Relaxed structures from a DFT study of COOH adsorbed on Ru(10-11)

They can include metastable forms and reference structures, such as a clean host or a free molecule. Learned potentials proposed many of the starting structures, and made any amorphous part.

A slab (CHO2Ru56), relaxed in rev-vdW-DF2 with the first 28 atoms held:
60
Lattice="9.7555 0 0 -4.8777 9.4871 0 0 0 22.5" pbc="T T F"
Ru 3.493 0 6
Ru 8.371 1.355 6
Ru 3.493 2.711 6
Ru -1.385 4.066 6
Ru 3.493 5.421 6
Ru -1.385 6.777 6
Ru 3.493 8.132 6
Ru 0.866 0 6.343
Ru 5.743 1.355 6.343
Ru 0.866 2.711 6.343
Ru 5.744 4.066 6.343
Ru 0.866 5.421 6.343
Ru 5.744 6.777 6.343
Ru 0.866 8.132 6.343
Ru 7.241 0 8.058
Ru 2.363 1.355 8.058
Ru 7.241 2.711 8.058
Ru 2.363 4.066 8.058
Ru -2.515 5.421 8.058
Ru 2.363 6.777 8.058
Ru -2.515 8.132 8.058
Ru 4.614 0 8.401
Ru -0.264 1.355 8.401
Ru 4.614 2.711 8.401
Ru -0.264 4.066 8.401
Ru 4.614 5.421 8.401
Ru -0.264 6.777 8.401
Ru 4.614 8.132 8.401
Ru 1.233 0.006 10.145
Ru 6.099 1.365 10.114
Ru 1.232 2.721 10.141
Ru 6.106 4.067 10.154
Ru 1.22 5.43 10.155
Ru 6.097 6.786 10.155
Ru 1.228 8.148 10.154
Ru 8.354 0.019 10.502
Ru 3.48 1.361 10.477
Ru 8.354 2.702 10.507
Ru 3.471 4.075 10.48
Ru -1.402 5.421 10.488
Ru 3.475 6.787 10.487
Ru -1.406 8.136 10.479
Ru 5.043 0.009 12.134
Ru 5.037 2.712 12.132
Ru 0.148 4.076 12.146
Ru 5.008 5.425 12.144
Ru 0.125 6.784 12.144
Ru 5.024 8.134 12.146
Ru 0.111 1.361 12.22
Ru 2.386 0.002 12.425
Ru 2.378 2.72 12.421
Ru 7.222 4.101 12.43
Ru 2.347 5.432 12.425
Ru -2.532 6.784 12.425
Ru 2.345 8.107 12.429
Ru 7.204 1.367 12.556
C -0.427 1.349 14.173
O 8.089 1.361 14.444
H 1.299 1.319 14.901
O 0.376 1.322 15.24

A slab (CHO2Ru56), relaxed in rev-vdW-DF2 with the first 28 atoms held:
60
Lattice="9.7555 0 0 -4.8777 9.4871 0 0 0 22.5" pbc="T T F"
Ru 3.493 0 6
Ru 8.371 1.355 6
Ru 3.493 2.711 6
Ru -1.385 4.066 6
Ru 3.493 5.421 6
Ru -1.385 6.777 6
Ru 3.493 8.132 6
Ru 0.866 0 6.343
Ru 5.743 1.355 6.343
Ru 0.866 2.711 6.343
Ru 5.744 4.066 6.343
Ru 0.866 5.421 6.343
Ru 5.744 6.777 6.343
Ru 0.866 8.132 6.343
Ru 7.241 0 8.058
Ru 2.363 1.355 8.058
Ru 7.241 2.711 8.058
Ru 2.363 4.066 8.058
Ru -2.515 5.421 8.058
Ru 2.363 6.777 8.058
Ru -2.515 8.132 8.058
Ru 4.614 0 8.401
Ru -0.264 1.355 8.401
Ru 4.614 2.711 8.401
Ru -0.264 4.066 8.401
Ru 4.614 5.421 8.401
Ru -0.264 6.777 8.401
Ru 4.614 8.132 8.401
Ru 1.227 0.004 10.118
Ru 1.237 5.424 10.121
Ru 6.095 6.798 10.131
Ru 6.098 1.363 10.159
Ru 1.224 2.715 10.151
Ru 6.098 4.078 10.153
Ru 1.228 8.138 10.166
Ru 8.347 0.011 10.48
Ru 3.475 1.357 10.5
Ru 8.345 2.716 10.478
Ru 3.48 4.066 10.487
Ru -1.402 5.445 10.495
Ru 3.472 6.781 10.476
Ru -1.404 8.138 10.485
Ru 0.155 1.364 12.139
Ru 5.013 2.737 12.147
Ru 0.124 4.063 12.136
Ru 5.012 5.438 12.147
Ru 5.02 8.133 12.133
Ru 5.025 0.009 12.186
Ru 0.126 6.8 12.206
Ru 7.237 1.372 12.424
Ru 2.339 2.742 12.429
Ru 7.219 4.062 12.43
Ru 2.327 5.434 12.414
Ru 2.399 8.14 12.436
Ru 2.3 0.022 12.505
Ru -2.53 6.752 12.501
C -1.037 7.621 13.78
O -1.058 8.973 13.874
H -0.889 6.109 14.913
O -0.96 7.08 15.024

A slab (CHO2Ru56), relaxed in rev-vdW-DF2 with the first 28 atoms held:
60
Lattice="9.7555 0 0 -4.8777 9.4871 0 0 0 22.5" pbc="T T F"
Ru 3.493 0 6
Ru 8.371 1.355 6
Ru 3.493 2.711 6
Ru -1.385 4.066 6
Ru 3.493 5.421 6
Ru -1.385 6.777 6
Ru 3.493 8.132 6
Ru 0.866 0 6.343
Ru 5.743 1.355 6.343
Ru 0.866 2.711 6.343
Ru 5.744 4.066 6.343
Ru 0.866 5.421 6.343
Ru 5.744 6.777 6.343
Ru 0.866 8.132 6.343
Ru 7.241 0 8.058
Ru 2.363 1.355 8.058
Ru 7.241 2.711 8.058
Ru 2.363 4.066 8.058
Ru -2.515 5.421 8.058
Ru 2.363 6.777 8.058
Ru -2.515 8.132 8.058
Ru 4.614 0 8.401
Ru -0.264 1.355 8.401
Ru 4.614 2.711 8.401
Ru -0.264 4.066 8.401
Ru 4.614 5.421 8.401
Ru -0.264 6.777 8.401
Ru 4.614 8.132 8.401
Ru 1.23 5.43 10.144
Ru 1.22 0.007 10.153
Ru 6.098 1.362 10.151
Ru 1.218 2.722 10.152
Ru 6.109 4.062 10.161
Ru 6.107 6.798 10.155
Ru 1.218 8.139 10.15
Ru 8.351 0.013 10.489
Ru 3.47 1.355 10.488
Ru 8.353 2.722 10.498
Ru 3.49 4.072 10.48
Ru -1.405 5.429 10.481
Ru 3.487 6.784 10.475
Ru -1.403 8.135 10.496
Ru 5.017 -0.001 12.146
Ru 4.992 2.68 12.14
Ru 0.145 4.073 12.14
Ru 0.141 6.784 12.141
Ru 5.006 8.159 12.146
Ru 0.135 1.37 12.153
Ru 5.004 5.425 12.167
Ru 2.344 0.014 12.423
Ru 7.22 1.346 12.427
Ru 2.345 2.723 12.425
Ru 2.335 5.435 12.417
Ru 2.347 8.132 12.421
Ru 7.275 4.033 12.475
Ru -2.496 6.815 12.474
C 5.772 5.163 14.012
O -2.746 5.534 14.213
H 4.256 4.443 14.844
O 5.155 4.733 15.114

A slab (CHO2Ru56), relaxed in rev-vdW-DF2 with the first 28 atoms held:
60
Lattice="9.7555 0 0 -4.8777 9.4871 0 0 0 22.5" pbc="T T F"
Ru 3.493 0 6
Ru 8.371 1.355 6
Ru 3.493 2.711 6
Ru -1.385 4.066 6
Ru 3.493 5.421 6
Ru -1.385 6.777 6
Ru 3.493 8.132 6
Ru 0.866 0 6.343
Ru 5.743 1.355 6.343
Ru 0.866 2.711 6.343
Ru 5.744 4.066 6.343
Ru 0.866 5.421 6.343
Ru 5.744 6.777 6.343
Ru 0.866 8.132 6.343
Ru 7.241 0 8.058
Ru 2.363 1.355 8.058
Ru 7.241 2.711 8.058
Ru 2.363 4.066 8.058
Ru -2.515 5.421 8.058
Ru 2.363 6.777 8.058
Ru -2.515 8.132 8.058
Ru 4.614 0 8.401
Ru -0.264 1.355 8.401
Ru 4.614 2.711 8.401
Ru -0.264 4.066 8.401
Ru 4.614 5.421 8.401
Ru -0.264 6.777 8.401
Ru 4.614 8.132 8.401
Ru 6.095 1.365 10.15
Ru 1.231 2.711 10.147
Ru 6.104 4.075 10.144
Ru 6.097 6.784 10.147
Ru 1.22 0.006 10.152
Ru 1.227 5.436 10.169
Ru 1.222 8.14 10.152
Ru 8.346 0.005 10.487
Ru 3.476 1.367 10.494
Ru -1.391 2.723 10.486
Ru 3.466 4.079 10.492
Ru -1.39 5.425 10.48
Ru 3.471 6.781 10.495
Ru -1.404 8.142 10.485
Ru 0.121 1.335 12.143
Ru 5.014 2.718 12.144
Ru 5.007 5.43 12.145
Ru 0.125 6.808 12.138
Ru 5.013 8.133 12.147
Ru 5.006 0.014 12.152
Ru 0.132 4.073 12.191
Ru 7.216 1.365 12.426
Ru 2.38 2.656 12.428
Ru 7.202 4.082 12.419
Ru -2.541 6.774 12.419
Ru 2.341 8.163 12.424
Ru -2.537 9.475 12.43
Ru 2.393 5.442 12.493
C 0.693 4.237 14.134
O 1.745 4.894 14.423
H -0.731 3.233 14.823
O 0.035 3.733 15.182

A slab (CHO2Ru56), relaxed in rev-vdW-DF2 with the first 28 atoms held:
60
Lattice="9.7555 0 0 -4.8777 9.4871 0 0 0 22.5" pbc="T T F"
Ru 3.493 0 6
Ru 8.371 1.355 6
Ru 3.493 2.711 6
Ru -1.385 4.066 6
Ru 3.493 5.421 6
Ru -1.385 6.777 6
Ru 3.493 8.132 6
Ru 0.866 0 6.343
Ru 5.743 1.355 6.343
Ru 0.866 2.711 6.343
Ru 5.744 4.066 6.343
Ru 0.866 5.421 6.343
Ru 5.744 6.777 6.343
Ru 0.866 8.132 6.343
Ru 7.241 0 8.058
Ru 2.363 1.355 8.058
Ru 7.241 2.711 8.058
Ru 2.363 4.066 8.058
Ru -2.515 5.421 8.058
Ru 2.363 6.777 8.058
Ru -2.515 8.132 8.058
Ru 4.614 0 8.401
Ru -0.264 1.355 8.401
Ru 4.614 2.711 8.401
Ru -0.264 4.066 8.401
Ru 4.614 5.421 8.401
Ru -0.264 6.777 8.401
Ru 4.614 8.132 8.401
Ru 6.097 1.363 10.132
Ru 1.225 8.145 10.149
Ru 1.236 0.015 10.155
Ru 1.229 2.719 10.153
Ru 6.109 4.071 10.158
Ru 1.227 5.425 10.155
Ru 6.102 6.783 10.153
Ru 8.365 0.003 10.471
Ru 3.491 1.363 10.486
Ru 8.345 2.713 10.501
Ru 3.49 4.075 10.483
Ru -1.411 5.415 10.498
Ru 3.476 6.783 10.483
Ru -1.399 8.134 10.485
Ru 5.021 0.008 12.144
Ru 5.003 2.71 12.139
Ru 0.159 4.076 12.141
Ru 5.029 5.428 12.142
Ru 0.137 6.78 12.144
Ru 5.003 8.144 12.14
Ru 0.147 1.361 12.15
Ru 2.353 0.003 12.429
Ru 2.356 2.717 12.427
Ru 2.361 5.438 12.426
Ru -2.533 6.809 12.425
Ru 2.345 8.132 12.424
Ru 7.253 1.325 12.524
Ru 7.258 4.105 12.51
C 7.497 2.172 14.346
O 7.489 3.432 14.484
H 7.666 0.532 15.252
O 7.664 1.484 15.484
